Relaxed crystal structures

VCrB3 (Cmcm), relaxed in r2SCAN:
{"group": "Cmcm", "cell": {"a": 3.053, "b": 18.215, "c": 2.952}, "sites": [["Cr", "4c", 0, 0.0717, 0.25], ["V", "4c", 0, 0.7955, 0.25], ["B", "4c", 0, 0.383, 0.25], ["B", "4c", 0, 0.4765, 0.25], ["B", "4c", 0, 0.6689, 0.25]]}
